Relaxed crystal structures

Sn3P4 (P21/c), relaxed in r2SCAN:
{"group": "P2_1/c", "cell": {"a": 8.945, "b": 5.085, "c": 7.447, "beta": 99.41}, "sites": [["Sn", "2a", 0, 0, 0], ["Sn", "4e", 0.3857, -0.0151, 0.7861], ["P", "4e", 0.1573, 0.318, 0.8139], ["P", "4e", 0.2301, 0.6639, 0.9706]]}

Sn5P3F2 (R-3m), relaxed in r2SCAN:
{"group": "R-3m", "cell": {"a": 3.933, "c": 50.323}, "sites": [["Sn", "6c", 0, 0, 0.0964], ["Sn", "6c", 0, 0, 0.3021], ["Sn", "3b", 0, 0, 0.5], ["P", "3a", 0, 0, 0], ["P", "6c", 0, 0, 0.4015], ["F", "6c", 0, 0, 0.1838]]}

SnP (P-3m1), no spin, relaxed in r2SCAN:
{"group": "P-3m1", "cell": {"a": 3.954, "c": 8.002}, "sites": [["Sn", "2c", 0, 0, 0.1786], ["P", "2d", "1/3", "2/3", 0.3194]]}

NaSn2P2 (R-3m), relaxed in r2SCAN:
{"group": "R-3m", "cell": {"a": 3.908, "c": 27.288}, "sites": [["Na", "3a", 0, 0, 0], ["Sn", "6c", 0, 0, 0.2129], ["P", "6c", 0, 0, 0.4069]]}

Zn2Sn5P4Cl4 (P2/m), relaxed in r2SCAN:
{"group": "P2/m", "cell": {"a": 6.755, "b": 3.943, "c": 14.632, "beta": 89.29}, "sites": [["Sn", "1g", 0.5, 0, 0.5], ["Sn", "2m", 0.1654, 0, 0.0816], ["Sn", "2n", 0.6317, 0.5, 0.0899], ["P", "2m", 0.4781, 0, 0.1785], ["P", "2n", -0.0174, 0.5, 0.16], ["Zn", "2n", 0.0001, 0.5, 0.3139], ["Cl", "2m", 0.8579, 0, 0.3877], ["Cl", "2n", 0.3042, 0.5, 0.3948]]}

ZnCl2 (I-42d), no spin, relaxed in r2SCAN:
{"group": "I-42d", "cell": {"a": 5.519, "c": 10.164}, "sites": [["Zn", "4a", 0, 0, 0], ["Cl", "8d", 0.2336, 0.25, 0.125]]}

Sn7P4Br4 (C2/m), relaxed in r2SCAN:
{"group": "C2/m", "cell": {"a": 16.318, "b": 4.091, "c": 14.638, "beta": 106.95}, "sites": [["Sn", "2a", 0, 0, 0], ["Sn", "4i", 0.7887, 0, 0.1409], ["Sn", "4i", 0.302, 0, 0.4051], ["Sn", "4i", 0.0277, 0, 0.3427], ["P", "4i", 0.8598, 0, 0.3224], ["P", "4i", 0.451, 0, 0.5366], ["Br", "4i", 0.165, 0, 0.1565], ["Br", "4i", 0.4338, 0, 0.1065]]}

SnP (P-3), relaxed in r2SCAN:
{"group": "P-3", "cell": {"a": 8.876, "c": 6.213}, "sites": [["Sn", "2d", "1/3", "2/3", 0.2043], ["Sn", "6g", 0.1545, 0.8249, 0.7931], ["P", "2c", 0, 0, 0.3258], ["P", "6g", 0.5647, 0.6355, 0.4483]]}
